Relaxed structures: Fm-3m YP(100) on Fm-3m BaO(100)

1 cell of YP(100) on 1 of BaO(100), with [01-1] along [011]; the film is strained by −2.7% and −2.7% in the plane and +0.6% along its normal. The learned potential PET-MAD placed the film on the substrate, for up to three pairs of terminations. DFT then relaxed up to 6 Å on each side of the interface, with the rest of the substrate held and the rest of the film rigid, and the same atoms of each slab alone.

The slab of Fm-3m BaO(100) alone (7 Ba and 7 O atoms), relaxed in r2SCAN+rVV10:
14
Lattice="3.9007 0 0 0 3.9007 0 0 0 30.24" pbc="T T F"
Ba 3.9 3.9 6.85
O 1.946 1.942 6.988
O 3.893 0.004 9.521
Ba 1.953 1.954 9.579
Ba 0 0 12.36
O 1.95 1.95 12.36
O 0 0 15.118
Ba 1.95 1.95 15.118
Ba 0 0 17.876
O 1.95 1.95 17.876
O 0.003 0.001 20.733
Ba 1.954 1.95 20.652
O 1.947 1.956 23.243
Ba 0.005 0 23.38
